Relaxed point defects in Ga2Te3 (Cc)

Each is one defect in a periodic cell, named by the atoms that it adds and removes. Nearby atoms may have rearranged, and its site needn't be the most stable one. Unless it was free, the lattice is the bulk crystal's, which may come from another functional.

Zn in place of one Ga atom (Ga19Te30Zn, charge +1), relaxed in r2SCAN+rVV10:
50
Lattice="-9.5476 0 6.8385 -8.5289 -6.317 -6.8104 8.5289 -6.317 6.8104" pbc="T T T"
Te -8.181 -5.329 -4.167
Ga -9.681 -7.375 -3.422
Te -13.184 -5.214 -1.079
Te -5.985 -5.285 -0.989
Te -9.347 -7.301 -0.772
Te -2.103 -7.304 -0.759
Te -2.377 -3.015 -0.754
Te -5.995 -9.319 -0.743
Ga -0.018 -11.59 0.044
Ga -3.445 -9.491 0.047
Ga -3.623 -5.263 0.001
Ga -10.829 -5.221 -0.021
Ga -7.072 -3.169 0.008
Te 0.125 -7.373 2.32
Te -14.359 -7.369 2.433
Te -7.16 -7.359 2.429
Te -3.504 -1.062 2.376
Te -10.52 -5.353 2.613
Te -3.273 -5.358 2.635
Te -10.732 -9.639 2.692
Te -3.49 -9.607 2.686
Te -7.11 -3.293 2.666
Te 0.109 -3.325 2.67
Ga -8.178 -9.488 3.447
Ga -12.005 -7.412 3.435
Ga -4.799 -7.427 3.412
Ga 2.429 -7.394 3.372
Ga -11.802 -3.181 3.435
Ga -4.563 -3.164 3.431
Ga 2.664 -3.175 3.426
Zn -0.947 -9.449 3.454
Te -8.275 -5.229 5.736
Te 6.162 -5.265 5.803
Te -1.059 -5.244 5.753
Te 2.798 -7.311 6.022
Te -8.318 -9.327 6.104
Te -1.068 -9.296 6.092
Te -4.41 -7.297 6.063
Te -4.683 -2.987 6.081
Te -8.018 -0.983 6.09
Ga -5.94 -5.255 6.81
Ga 1.294 -5.264 6.79
Ga -9.372 -3.179 6.848
Ga -2.135 -3.167 6.848
Ga -5.762 -9.482 6.859
Te -2.242 -7.335 9.315
Te 1.63 -5.355 9.426
Te -5.586 -5.338 9.437
Te -5.829 -9.639 9.511
Ga 0.134 -7.407 10.257

Zn in place of one Ga atom (Ga39Te60Zn, charge -1), relaxed in r2SCAN+rVV10:
100
Lattice="4.9136 -12.6339 6.816 4.9136 12.6339 6.816 -13.1629 -6.317 6.8441" pbc="T T T"
Te -3.509 -1.036 2.44
Te 0.32 0.973 2.62
Te 0.098 -3.33 2.657
Ga -4.558 -3.153 3.433
Ga -1.132 -1.068 3.39
Te 2.559 1.042 5.844
Te -8.311 -5.267 5.882
Te -1.071 -5.274 5.868
Te -4.678 1.037 5.872
Te -4.46 -7.276 6.045
Te 2.767 -7.299 6.04
Te -0.84 -0.975 6.043
Te 2.783 5.348 6.03
Te -1.096 -9.267 6.083
Te -4.677 -2.975 6.085
Te 2.555 -2.972 6.072
Te -1.062 3.346 6.079
Zn 4.881 -11.528 6.795
Ga 1.479 -9.509 6.815
Ga -5.944 -5.204 6.817
Ga 1.308 -5.22 6.798
Ga -9.392 -3.128 6.832
Ga -2.303 1.107 6.807
Ga 1.497 3.163 6.83
Ga 1.313 7.431 6.799
Ga -2.12 -3.146 6.851
Te -9.449 -7.353 9.281
Te 5 -7.355 9.278
Te -2.217 -7.35 9.284
Te -5.832 -1.041 9.275
Te 1.4 -1.036 9.272
Te -2.22 5.285 9.283
Te 5.008 5.278 9.262
Te -1.982 -11.662 9.448
Te 1.624 -5.343 9.444
Te 5.252 0.975 9.445
Te 1.626 7.289 9.443
Te -9.227 -11.666 9.465
Te -5.833 -9.657 9.505
Te 1.397 -9.651 9.485
Te -5.603 -5.342 9.458
Te -9.446 -3.335 9.495
Te -2.217 -3.341 9.505
Te 5.012 -3.338 9.489
Te -1.987 0.973 9.452
Te -5.834 2.98 9.503
Te 1.399 2.971 9.483
Ga -3.469 -13.728 10.226
Ga 3.972 -9.514 10.238
Ga -7.083 -7.415 10.232
Ga 0.158 -7.425 10.222
Ga -10.704 -1.104 10.232
Ga -3.466 -1.098 10.228
Ga 3.771 -1.095 10.223
Ga 0.152 5.215 10.218
Ga -10.509 -9.479 10.264
Ga -3.268 -9.483 10.257
Ga -6.891 -3.163 10.265
Ga 0.349 -3.165 10.257
Ga -3.275 3.155 10.259
Ga 3.96 3.154 10.257
Te 7.433 1.047 12.64
Te -7.005 -11.593 12.702
Te -3.385 -5.269 12.69
Te 3.848 -5.27 12.685
Te -7.005 1.015 12.712
Te 0.234 1.036 12.682
Te -7.009 -15.604 12.924
Te -3.145 -13.592 12.865
Te -3.372 -9.29 12.906
Te -6.767 -7.279 12.873
Te 0.459 -7.28 12.862
Te -6.989 -2.975 12.916
Te 0.229 -2.98 12.905
Te 7.48 -2.968 12.894
Te -3.151 -0.965 12.867
Te 4.087 -0.971 12.864
Te -3.373 3.349 12.91
Te -6.77 5.361 12.875
Ga -4.631 -11.528 13.637
Ga -4.633 1.109 13.637
Ga 2.609 1.109 13.62
Ga -8.047 -9.462 13.681
Ga -0.812 -9.469 13.674
Ga -8.248 -5.209 13.656
Ga -1.021 -5.215 13.653
Ga -4.431 -3.146 13.699
Ga 2.791 -3.142 13.666
Ga -8.01 3.191 13.657
Ga -0.816 3.164 13.666
Te -4.523 -7.365 16.088
Te -0.909 -1.048 16.064
Te -4.313 -11.66 16.28
Te -0.706 -5.339 16.282
Te -4.532 -3.352 16.347
Te 2.701 -3.339 16.319
Ga -5.585 -9.472 17.092
Ga -2.168 -7.418 17.092
Ga -1.964 -3.145 17.127
Ga -5.788 -1.111 17.062

Ge in place of one Ga atom (Ga19GeTe30, charge -1), relaxed in r2SCAN+rVV10:
50
Lattice="-9.5476 0 6.8385 -8.5289 -6.317 -6.8104 8.5289 -6.317 6.8104" pbc="T T T"
Te -8.261 -5.331 -4.316
Ga -9.573 -7.365 -3.257
Te -6.001 -5.219 -1.04
Te -13.221 -5.219 -0.887
Te -2.288 -3.088 -0.775
Te -5.993 -9.297 -0.742
Te -2.143 -7.299 -0.749
Te -9.309 -7.297 -0.632
Ga -3.444 -9.493 0.034
Ga -3.66 -5.264 -0.041
Ga -10.848 -5.224 0.038
Ga -7.017 -3.105 0.008
Ge -1.187 -0.398 0.516
Te -7.065 -7.354 2.389
Te -14.36 -7.347 2.437
Te 0.106 -7.345 2.479
Te -3.243 -5.294 2.597
Te 0.13 -3.284 2.622
Te -10.684 -9.557 2.687
Te -3.493 -9.585 2.681
Te -10.49 -5.313 2.683
Te -7.117 -3.273 2.664
Te -3.504 -0.932 2.703
Ga -0.927 -9.503 3.42
Ga -12.005 -7.374 3.435
Ga 2.489 -7.377 3.417
Ga -4.739 -7.346 3.423
Ga -4.574 -3.159 3.431
Ga 2.67 -3.159 3.414
Ga -11.83 -3.133 3.4
Ga -8.129 -9.4 3.55
Te 6.341 -5.012 5.591
Te -1.054 -5.234 5.829
Te -8.244 -5.487 5.899
Te -4.315 -7.262 6.048
Te -8.276 -9.512 6.116
Te -1.051 -9.318 6.074
Te 2.863 -7.256 6.068
Te -4.704 -2.981 6.086
Te -8.206 -0.977 6.08
Ga -5.788 -9.352 6.765
Ga -5.878 -5.264 6.818
Ga 1.307 -5.222 6.831
Ga -9.22 -3.293 6.75
Ga -2.138 -3.137 6.852
Te -2.207 -7.35 9.215
Te -5.831 -9.579 9.439
Te -5.561 -5.324 9.46
Te 1.623 -5.307 9.464
Ga 0.135 -7.367 10.263

Ge in place of one Ga atom (Ga39GeTe60, charge +1), relaxed in r2SCAN+rVV10:
100
Lattice="4.9136 -12.6339 6.816 4.9136 12.6339 6.816 -13.1629 -6.317 6.8441" pbc="T T T"
Te -3.523 -1.041 2.463
Te 0.349 0.966 2.635
Te 0.101 -3.365 2.699
Ga -4.571 -3.176 3.448
Ga -1.162 -1.134 3.411
Te -8.286 -5.287 5.868
Te -1.067 -5.284 5.863
Te -4.679 1.038 5.87
Te 2.538 1.029 5.871
Te 2.789 -7.276 6.032
Te -0.825 -0.964 6.042
Te 2.779 5.344 6.043
Te -1.034 -9.311 6.085
Te -4.443 -7.291 6.05
Te -4.677 -2.971 6.094
Te 2.554 -2.974 6.086
Te -1.057 3.337 6.09
Ga -5.915 -5.218 6.826
Ga 1.297 -5.208 6.819
Ga -2.315 1.099 6.825
Ga 1.294 7.41 6.816
Ga 1.512 -9.433 6.873
Ga -9.301 -3.165 6.885
Ga -2.115 -3.156 6.852
Ga 1.501 3.163 6.859
Te -9.454 -7.362 9.285
Te -2.221 -7.361 9.264
Te 5.015 -7.354 9.251
Te -5.837 -1.038 9.279
Te 1.388 -1.045 9.271
Te -2.218 5.271 9.26
Te 5.004 5.283 9.269
Te 5.234 0.968 9.445
Te -9.219 -11.669 9.468
Te -1.994 -11.667 9.463
Te -5.835 -9.662 9.51
Te 1.397 -9.675 9.509
Te -5.605 -5.352 9.465
Te 1.629 -5.354 9.455
Te -9.449 -3.35 9.527
Te -2.218 -3.348 9.502
Te 5.012 -3.348 9.499
Te -1.992 0.965 9.462
Te -5.835 2.967 9.508
Te 1.394 2.972 9.509
Te 1.626 7.282 9.453
Ga -3.461 -13.747 10.229
Ga -7.085 -7.423 10.237
Ga 0.14 -7.417 10.227
Ga -10.697 -1.103 10.249
Ga -3.47 -1.109 10.231
Ga 3.756 -1.104 10.214
Ga 3.958 3.152 10.247
Ga 0.143 5.213 10.229
Ga -10.491 -9.486 10.285
Ga -3.274 -9.48 10.263
Ga 3.953 -9.455 10.262
Ga -6.878 -3.168 10.27
Ga 0.343 -3.171 10.26
Ga -3.269 3.151 10.26
Te -6.989 -11.602 12.696
Te -3.378 -5.287 12.693
Te 3.845 -5.285 12.677
Te 0.228 1.037 12.698
Te 7.498 1.03 12.704
Te -6.987 1.062 12.681
Te -6.983 -15.61 12.906
Te -3.148 -13.609 12.87
Te -3.38 -9.29 12.913
Te -6.762 -7.298 12.876
Te 0.472 -7.29 12.866
Te -6.997 -2.977 12.917
Te 0.242 -2.968 12.91
Te 7.461 -2.979 12.897
Te -3.145 -0.978 12.872
Te 4.078 -0.963 12.854
Te -3.391 3.337 12.91
Te -6.76 5.332 12.881
Ga -4.621 -11.531 13.645
Ga -8.239 -5.224 13.638
Ga -1.005 -5.213 13.625
Ga -4.621 1.091 13.646
Ga 2.598 1.1 13.643
Ge -8.203 -17.85 13.656
Ga -8.051 -9.474 13.693
Ga -0.82 -9.467 13.668
Ga -4.435 -3.158 13.663
Ga 2.803 -3.157 13.665
Ga -8.081 3.134 13.718
Ga -0.823 3.171 13.677
Te -4.55 -7.348 16.114
Te -0.937 -1.029 16.137
Te -4.305 -11.668 16.284
Te -0.675 -5.354 16.274
Te 2.697 -3.352 16.316
Te -4.546 -3.348 16.318
Ga -2.171 -7.42 17.011
Ga -1.984 -3.188 17.037
Ga -5.588 -9.489 17.09
Ga -5.789 -1.101 17.051

Ge in place of one Ga atom (Ga39GeTe60, atomic moments summing to 0.6 μB), relaxed in r2SCAN+rVV10:
100
Lattice="4.9136 -12.6339 6.816 4.9136 12.6339 6.816 -13.1629 -6.317 6.8441" pbc="T T T"
Te -3.508 -1.039 2.457
Te 0.104 -3.349 2.677
Te 0.364 0.957 2.751
Ga -4.565 -3.165 3.442
Ga -1.148 -1.113 3.429
Te 2.542 1.039 5.838
Te -8.307 -5.267 5.878
Te -1.073 -5.279 5.866
Te -4.668 1.039 5.863
Te -4.455 -7.285 6.047
Te 2.774 -7.295 6.034
Te 2.781 5.341 6.034
Te -1.096 -9.269 6.086
Te -4.683 -2.974 6.091
Te 2.554 -2.976 6.078
Te -0.836 -0.989 6.067
Te -1.075 3.355 6.106
Ge 4.903 -11.513 6.813
Ga 1.462 -9.461 6.835
Ga -5.934 -5.213 6.819
Ga 1.3 -5.217 6.807
Ga -9.334 -3.121 6.847
Ga -2.303 1.1 6.821
Ga 4.91 1.104 6.808
Ga 1.491 3.161 6.839
Ga 1.304 7.412 6.808
Ga -2.127 -3.16 6.866
Te -9.453 -7.358 9.284
Te -2.215 -7.353 9.273
Te 5.001 -7.369 9.265
Te -5.833 -1.041 9.278
Te 1.398 -1.041 9.272
Te -2.226 5.283 9.286
Te 5.006 5.278 9.26
Te -1.979 -11.655 9.448
Te 1.628 -5.35 9.446
Te 1.623 7.285 9.449
Te -9.216 -11.669 9.467
Te -5.835 -9.657 9.508
Te 1.398 -9.672 9.491
Te -5.607 -5.346 9.458
Te -2.22 -3.353 9.516
Te -9.445 -3.336 9.498
Te 5.014 -3.343 9.492
Te -1.988 0.969 9.461
Te 5.247 0.975 9.455
Te -5.834 2.97 9.497
Te 1.396 2.968 9.491
Ga -3.457 -13.724 10.22
Ga -7.084 -7.417 10.236
Ga 0.153 -7.424 10.222
Ga -10.705 -1.104 10.24
Ga -3.466 -1.105 10.228
Ga 3.767 -1.1 10.222
Ga 0.148 5.211 10.223
Ga -10.498 -9.487 10.274
Ga -3.271 -9.479 10.258
Ga 3.957 -9.488 10.276
Ga -6.884 -3.164 10.269
Ga 0.347 -3.17 10.255
Ga -3.275 3.151 10.26
Ga 3.955 3.156 10.254
Te 7.377 1.043 12.611
Te -6.999 -11.597 12.698
Te -3.386 -5.286 12.705
Te 3.845 -5.28 12.686
Te -6.994 1.013 12.699
Te 0.234 1.039 12.681
Te -6.962 -15.5 12.878
Te -3.13 -13.579 12.858
Te -3.377 -9.284 12.908
Te -6.766 -7.285 12.875
Te 0.467 -7.287 12.863
Te -6.995 -2.971 12.916
Te 0.235 -2.974 12.903
Te 7.479 -2.985 12.897
Te -3.146 -0.973 12.868
Te 4.088 -0.972 12.862
Te -3.384 3.342 12.911
Te -6.723 5.301 12.851
Ga -4.627 -11.524 13.639
Ga -1.012 -5.214 13.637
Ga -4.623 1.095 13.643
Ga 2.605 1.104 13.625
Ga -8.048 -9.465 13.684
Ga -0.815 -9.472 13.664
Ga -4.436 -3.15 13.673
Ga 2.794 -3.149 13.667
Ga -8.037 3.142 13.682
Ga -0.819 3.165 13.672
Te -4.54 -7.356 16.109
Te -0.902 -1.013 16.065
Te -4.309 -11.669 16.28
Te -0.688 -5.337 16.278
Te -4.522 -3.335 16.324
Te 2.699 -3.339 16.32
Ga -2.163 -7.422 17.037
Ga -5.586 -9.488 17.091
Ga -1.955 -3.134 17.058
Ga -5.79 -1.102 17.052

Ge in place of one Ga atom (Ga19GeTe30, charge +1), relaxed in HSE06:
50
Lattice="-9.5476 0 6.8385 -8.5289 -6.317 -6.8104 8.5289 -6.317 6.8104" pbc="T T T"
Te -8.16 -5.35 -4.162
Ga -9.696 -7.428 -3.385
Te -13.197 -5.25 -0.976
Te -6.023 -5.271 -0.923
Te -2.111 -7.279 -0.785
Te -5.946 -9.344 -0.735
Te -9.331 -7.274 -0.749
Te -2.377 -3.009 -0.745
Ga -3.404 -9.425 0.046
Ga -10.845 -5.226 0.024
Ga -3.633 -5.24 -0.008
Ga -7.037 -3.124 0.041
Te -14.363 -7.389 2.425
Te 0.1 -7.395 2.389
Te -3.514 -1.068 2.431
Te -7.154 -7.38 2.487
Te -3.274 -5.361 2.633
Te -3.511 -9.657 2.678
Te -10.761 -9.627 2.666
Te -10.494 -5.348 2.658
Te -7.13 -3.302 2.689
Te 0.105 -3.325 2.69
Ga -8.212 -9.524 3.404
Ga -0.963 -9.469 3.443
Ga -12.008 -7.396 3.41
Ga -4.77 -7.416 3.414
Ga 2.444 -7.406 3.402
Ga -11.797 -3.181 3.446
Ga -4.568 -3.188 3.431
Ga 2.666 -3.171 3.422
Te -8.266 -5.217 5.841
Te -1.067 -5.244 5.836
Te 6.234 -5.239 5.848
Te 2.796 -7.287 6.039
Te -8.29 -9.352 6.086
Te -1.058 -9.314 6.085
Te -4.436 -7.294 6.06
Te -4.675 -2.999 6.075
Te -8.06 -0.967 6.074
Ga -5.914 -5.226 6.842
Ga 1.289 -5.239 6.813
Ga -2.116 -3.127 6.83
Ge -9.505 -11.553 6.862
Ga -5.698 -9.471 6.88
Ga -9.388 -3.165 6.891
Te -2.229 -7.383 9.238
Te -5.83 -9.634 9.52
Te -5.596 -5.352 9.486
Te 1.652 -5.355 9.457
Ga 0.129 -7.395 10.199

Ge in place of one Ga atom (Ga19GeTe30, atomic moments summing to 0.6 μB), relaxed in HSE06:
50
Lattice="-9.5476 0 6.8385 -8.5289 -6.317 -6.8104 8.5289 -6.317 6.8104" pbc="T T T"
Te -8.172 -5.368 -4.072
Ga -9.684 -7.425 -3.38
Te -13.222 -5.234 -0.959
Te -5.97 -5.244 -0.983
Te -2.127 -7.293 -0.774
Te -5.999 -9.316 -0.738
Te -9.374 -7.293 -0.735
Te -2.345 -3.02 -0.743
Ga -3.447 -9.448 0.022
Ga -10.866 -5.226 0.026
Ga -3.618 -5.231 0.008
Ga -7.04 -3.142 0.024
Te -14.363 -7.403 2.431
Te -7.09 -7.383 2.374
Te 0.107 -7.41 2.418
Te -3.506 -1.078 2.439
Te -3.253 -5.346 2.644
Te -10.736 -9.621 2.702
Te -3.501 -9.636 2.671
Te -10.5 -5.354 2.661
Te -7.123 -3.318 2.672
Te 0.113 -3.33 2.667
Ga -8.171 -9.463 3.423
Ga -12.011 -7.402 3.422
Ga -4.755 -7.403 3.407
Ga 2.461 -7.408 3.41
Ga -11.802 -3.184 3.448
Ga -4.57 -3.187 3.44
Ga 2.663 -3.19 3.428
Ga -0.955 -9.504 3.458
Te 6.088 -5.257 5.81
Te -8.283 -5.303 5.869
Te -1.072 -5.252 5.857
Te -4.395 -7.276 6.048
Te -8.035 -1.025 6.05
Te -1.074 -9.316 6.103
Te -8.258 -9.189 6.055
Te 2.787 -7.283 6.053
Te -4.685 -3.007 6.087
Ge -9.548 -11.514 6.834
Ga -5.72 -9.422 6.843
Ga -5.92 -5.245 6.832
Ga 1.286 -5.227 6.833
Ga -9.339 -3.184 6.852
Ga -2.132 -3.145 6.864
Te -2.219 -7.389 9.256
Te -5.826 -9.628 9.493
Te -5.578 -5.358 9.475
Te 1.645 -5.343 9.474
Ga 0.145 -7.412 10.222

Ge in place of one Ga atom (Ga19GeTe30, charge -1), relaxed in HSE06:
50
Lattice="-9.5476 0 6.8385 -8.5289 -6.317 -6.8104 8.5289 -6.317 6.8104" pbc="T T T"
Te -8.282 -5.338 -4.328
Ga -9.581 -7.37 -3.259
Te -5.999 -5.214 -1.036
Te -13.212 -5.225 -0.901
Te -2.148 -7.288 -0.763
Te -2.26 -3.103 -0.77
Te -5.981 -9.305 -0.744
Te -9.329 -7.284 -0.639
Ga -3.439 -9.476 0.045
Ga -3.659 -5.257 -0.038
Ga -10.854 -5.211 0.048
Ga -7.014 -3.106 0.015
Ge -1.186 -0.396 0.512
Te -14.352 -7.369 2.438
Te -7.053 -7.376 2.382
Te 0.113 -7.362 2.481
Te -3.252 -5.292 2.6
Te 0.128 -3.274 2.605
Te -10.684 -9.567 2.698
Te -3.495 -9.599 2.686
Te -10.496 -5.307 2.688
Te -7.12 -3.278 2.664
Te -3.501 -0.937 2.703
Ga -0.929 -9.511 3.421
Ga -11.998 -7.377 3.426
Ga -4.735 -7.353 3.42
Ga 2.491 -7.379 3.411
Ga -4.578 -3.159 3.432
Ga 2.664 -3.165 3.412
Ga -11.832 -3.137 3.409
Ga -8.126 -9.401 3.556
Te 6.357 -4.987 5.614
Te -1.062 -5.233 5.831
Te -8.255 -5.485 5.898
Te -4.334 -7.248 6.045
Te -8.268 -9.51 6.115
Te -1.041 -9.324 6.073
Te 2.826 -7.247 6.058
Te -4.677 -2.997 6.086
Te -8.224 -0.947 6.074
Ga -9.197 -3.275 6.746
Ga -5.781 -9.361 6.753
Ga -5.894 -5.254 6.826
Ga 1.294 -5.21 6.836
Ga -2.121 -3.137 6.869
Te -2.203 -7.367 9.221
Te -5.825 -9.572 9.427
Te -5.561 -5.324 9.464
Te 1.615 -5.306 9.464
Ga 0.136 -7.369 10.261
